Relaxed crystal structures

LuBO3 (R-3c), relaxed in r2SCAN0:
{"group": "R-3c", "cell": {"a": 4.899, "c": 16.144}, "sites": [["Lu", "6b", 0, 0, 0], ["B", "6a", 0, 0, 0.25], ["O", "18e", 0.2796, 0, 0.25]]}

AlBO3 (R-3c), relaxed in r2SCAN0:
{"group": "R-3c", "cell": {"a": 4.436, "c": 13.665}, "sites": [["Al", "6b", 0, 0, 0], ["B", "6a", 0, 0, 0.25], ["O", "18e", 0.3087, 0, 0.25]]}

MgCO3 (R-3c), relaxed in r2SCAN0:
{"group": "R-3c", "cell": {"a": 4.604, "c": 14.885}, "sites": [["Mg", "6b", 0, 0, 0], ["C", "6a", 0, 0, 0.25], ["O", "18e", 0.2766, 0, 0.25]]}

NaMgF3 (R-3c), relaxed in r2SCAN0:
{"group": "R-3c", "cell": {"a": 5.388, "c": 13.237}, "sites": [["Mg", "6b", 0, 0, 0], ["Na", "6a", 0, 0, 0.25], ["F", "18e", 0.4171, 0, 0.25]]}

LiMgF3 (R-3c), relaxed in r2SCAN0:
{"group": "R-3c", "cell": {"a": 5.051, "c": 13.524}, "sites": [["Mg", "6b", 0, 0, 0], ["Li", "6a", 0, 0, 0.25], ["F", "18e", 0.3621, 0, 0.25]]}

LiSrF3 (R-3c), relaxed in r2SCAN0:
{"group": "R-3c", "cell": {"a": 5.443, "c": 13.012}, "sites": [["Li", "6b", 0, 0, 0], ["Sr", "6a", 0, 0, 0.25], ["F", "18e", 0.4535, 0, 0.25]]}

LiBeF3 (R-3c), relaxed in r2SCAN0:
{"group": "R-3c", "cell": {"a": 4.739, "c": 14.051}, "sites": [["Li", "6b", 0, 0, 0], ["Be", "6a", 0, 0, 0.25], ["F", "18e", 0.3104, 0, 0.25]]}

KMgF3 (Pm-3m), relaxed in r2SCAN0:
{"group": "Pm-3m", "cell": {"a": 3.956}, "sites": [["K", "1a", 0, 0, 0], ["Mg", "1b", 0.5, 0.5, 0.5], ["F", "3c", 0, 0.5, 0.5]]}
